SrGaBS4 (P4/nbm)

SrGaBS4 was modelled from SrGaAlSe4 (P4/nbm; itself a constructed crystal) by replacing Se by S, then replacing Al by B.

How was it computed?
We optimised the atoms and lattice with plane-wave r2SCAN, keeping the symmetry. For comparison we relaxed it with the hybrid HSE06, PBEsol and r2SCAN+D3(BJ)-ATM+SOC.

Computing times, on virtual CPUs of a shared AMD EPYC server
Method | k-points | One run
r2SCAN | 4×4×5 | 66 s on 1 CPU
PBEsol | 4×4×5 | 41 s on 1 CPU
r2SCAN+D3(BJ)-ATM+SOC | 4×4×5 | 45 s on 2 CPUs
r2SCAN0 | 2×2×3 | 87 s on 1 CPU
HSE06 | 2×2×3 | 54 s on 1 CPU
One run is the wall time to compute the 14-atom cell from scratch, at fixed geometry with those k-points, plus any analysis of its bands, orbitals and charges, which differs between methods. Semilocal runs correct the energies, forces and stresses of r2SCAN0 and HSE06 for a coarse k-mesh, and a single run's time leaves them out.

The formation energy's elemental references include the S8 molecule. The HSE06 k-mesh is coarse, which can put its gap about 0.05 eV off.

Where are the atoms?
{"space_group": "P4/nbm (No. 125, origin choice 1)", "abc_angstrom": [7.425, 7.425, 5.763], "angles": [90, 90, 90], "sites": [["B", "2c", 0, 0.5, 0], ["Ga", "2d", 0, 0.5, 0.5], ["S", "8m", 0.1471, 0.3529, 0.2124], ["Sr", "2a", 0, 0, 0]]}

Sr has 8 S at 3.09 Å; Ga has 4 S at 2.27 Å; B has 4 S at 1.97 Å.

What does the calculation predict?
Property | r2SCAN | HSE06 | PBEsol | r2SCAN+D3(BJ)-ATM+SOC
Band gap (eV) | 2.94 | 3.63 | 2.34 | 2.89
Formation energy (eV/atom) | −1.229 | −1.166 | −1.084 | −1.277
Volume per atom (Å³) | 22.69 | 22.83 | 22.01 | 22.32
Mean static permittivity | 7.7 | n/a | 8.3 | n/a
Bulk modulus (GPa) | n/a | 40 | 41 | n/a
Harmonic-mean electron mass (m_e) | n/a | n/a | 0.478 | n/a

In r2SCAN the valence edge is mainly S p; the conduction edge is mainly S p and Ga s. r2SCAN0 typically makes a semiconductor's gap 0.7 eV too wide. The hybrid r2SCAN0 in a DFT program disagrees on the band gap, giving 4.61 eV.

What is known of its stability?
At 0 K, r2SCAN finds no imaginary vibration at the zone centre.